Relaxed structures: Pb(111) on TaN-ended Ta2N(10−11) (ε-Fe2N structure)

The metal film is strained to fit the substrate, and the learned potential PET-MAD placed it. DFT then relaxed the substrate's upper half and the film's two nearest planes, with the rest of the film rigid.

The strained film alone (40 Pb atoms), relaxed in r2SCAN+rVV10:
40
Lattice="-5.2859 4.9132 0 -11.0782 -9.8264 0 0 0 31.3626" pbc="T T F"
Pb -10.522 -8.504 17.053
Pb -13.176 -6.026 17.079
Pb -9.906 -5.088 17.099
Pb -6.649 -4.087 17.096
Pb -12.543 -2.58 17.089
Pb -9.271 -1.606 17.09
Pb -6.007 -0.625 17.087
Pb -2.731 0.365 17.085
Pb -8.628 1.824 17.081
Pb -5.362 2.795 17.102
Pb -12.526 -7.958 19.817
Pb -9.252 -6.98 19.829
Pb -15.173 -5.5 19.81
Pb -11.898 -4.519 19.817
Pb -8.622 -3.535 19.815
Pb -5.343 -2.561 19.814
Pb -2.08 -1.566 19.82
Pb -11.272 -1.076 19.802
Pb -7.981 -0.098 19.826
Pb -4.718 0.891 19.818
Pb -11.215 -6.339 22.768
Pb -7.942 -5.356 22.768
Pb -13.858 -3.883 22.768
Pb -10.585 -2.9 22.768
Pb -7.312 -1.917 22.768
Pb -4.039 -0.935 22.768
Pb -0.767 0.048 22.768
Pb -9.955 0.539 22.768
Pb -6.682 1.522 22.768
Pb -3.41 2.505 22.768
Pb -10.544 -8.304 25.628
Pb -13.187 -5.848 25.628
Pb -9.914 -4.865 25.628
Pb -6.641 -3.883 25.628
Pb -3.368 -2.9 25.628
Pb -12.557 -2.408 25.628
Pb -9.284 -1.426 25.628
Pb -6.011 -0.443 25.628
Pb -2.739 0.539 25.628
Pb -5.382 2.996 25.628

The substrate's slab alone (27 N and 54 Ta atoms), relaxed in r2SCAN+rVV10:
81
Lattice="-5.2859 4.9132 0 -11.0782 -9.8264 0 0 0 31.3626" pbc="T T F"
Ta -11.287 -8.196 5.5
Ta -9.356 -3.283 5.5
Ta -7.426 1.63 5.5
Ta -11.977 -2.789 5.998
Ta -4.76 -2.789 5.998
Ta -2.83 2.124 5.998
Ta -9 -5.879 6.497
Ta -7.069 -0.966 6.497
Ta -5.138 3.947 6.497
N -14.158 -5.761 6.634
N -6.941 -5.761 6.634
N -5.01 -0.848 6.634
Ta -12.063 -5.699 6.986
Ta -10.133 -0.786 6.986
Ta -2.916 -0.786 6.986
N -10.567 -7.167 7.172
N -8.636 -2.254 7.172
N -6.705 2.659 7.172
Ta -14.401 -3.817 7.468
Ta -7.184 -3.817 7.468
Ta -5.253 1.096 7.468
N -12.257 -3.701 7.834
N -5.041 -3.701 7.834
N -3.11 1.212 7.834
Ta -12.04 -8.503 8.128
Ta -10.11 -3.59 8.128
Ta -8.179 1.324 8.128
Ta -14.381 -6.654 8.697
Ta -12.45 -1.741 8.697
Ta -5.233 -1.741 8.697
Ta -10.115 -6.433 9.16
Ta -8.184 -1.52 9.16
Ta -6.253 3.393 9.16
Ta -12.456 -4.559 9.782
Ta -5.24 -4.559 9.782
Ta -3.309 0.354 9.782
N -10.319 -4.453 10.05
N -8.388 0.46 10.05
N -1.171 0.46 10.05
Ta -15.383 -4.344 10.294
Ta -8.166 -4.344 10.294
Ta -6.236 0.569 10.294
N -13.913 -5.875 10.627
N -6.697 -5.875 10.627
N -4.766 -0.962 10.627
Ta -12.463 -7.408 10.946
Ta -10.532 -2.495 10.946
Ta -3.316 -2.495 10.946
N -10.334 -7.33 11.16
N -8.403 -2.417 11.16
N -6.472 2.496 11.16
Ta -8.2 -7.184 11.402
Ta -6.269 -2.27 11.402
Ta -4.338 2.643 11.402
Ta -10.481 -5.37 11.96
Ta -8.55 -0.457 11.96
Ta -1.334 -0.457 11.96
Ta -13.594 -5.085 12.6
Ta -6.377 -5.085 12.6
Ta -4.447 -0.172 12.6
Ta -10.541 -8.178 13.153
Ta -8.611 -3.265 13.153
Ta -6.68 1.648 13.153
N -13.694 -3.153 13.431
N -6.477 -3.153 13.431
N -4.546 1.76 13.431
Ta -11.559 -3.15 13.544
Ta -4.342 -3.15 13.544
Ta -2.411 1.763 13.544
N -10.006 -4.62 14.004
N -8.075 0.293 14.004
N -0.858 0.293 14.004
Ta -8.513 -6.141 14.088
Ta -6.582 -1.228 14.088
Ta -4.651 3.685 14.088
Ta -11.635 -5.928 14.405
Ta -9.704 -1.015 14.405
Ta -2.488 -1.015 14.405
N -13.678 -6.245 14.549
N -11.748 -1.331 14.549
N -4.531 -1.331 14.549

The strained film alone (40 Pb atoms), relaxed in r2SCAN+rVV10:
40
Lattice="-5.2859 4.9132 0 -11.0782 -9.8264 0 0 0 31.3626" pbc="T T F"
Pb -10.69 -8.606 16.834
Pb -13.333 -6.15 16.834
Pb -10.061 -5.167 16.834
Pb -6.788 -4.185 16.834
Pb -12.704 -2.711 16.834
Pb -9.431 -1.728 16.834
Pb -6.158 -0.745 16.834
Pb -2.885 0.237 16.834
Pb -8.801 1.711 16.834
Pb -5.528 2.694 16.834
Pb -12.665 -8.085 19.569
Pb -9.393 -7.102 19.569
Pb -15.308 -5.628 19.569
Pb -12.036 -4.645 19.569
Pb -8.763 -3.663 19.569
Pb -5.49 -2.68 19.569
Pb -2.217 -1.698 19.569
Pb -11.406 -1.206 19.569
Pb -8.133 -0.224 19.569
Pb -4.86 0.759 19.569
Pb -11.344 -6.504 22.526
Pb -8.072 -5.521 22.526
Pb -13.987 -4.047 22.526
Pb -10.714 -3.065 22.526
Pb -7.442 -2.082 22.526
Pb -4.169 -1.099 22.526
Pb -0.896 -0.117 22.526
Pb -10.085 0.375 22.526
Pb -6.812 1.357 22.526
Pb -3.539 2.34 22.526
Pb -10.673 -8.469 25.386
Pb -13.316 -6.012 25.386
Pb -10.044 -5.03 25.386
Pb -6.771 -4.047 25.386
Pb -3.498 -3.065 25.386
Pb -12.686 -2.573 25.386
Pb -9.414 -1.591 25.386
Pb -6.141 -0.608 25.386
Pb -2.868 0.375 25.386
Pb -5.511 2.831 25.386
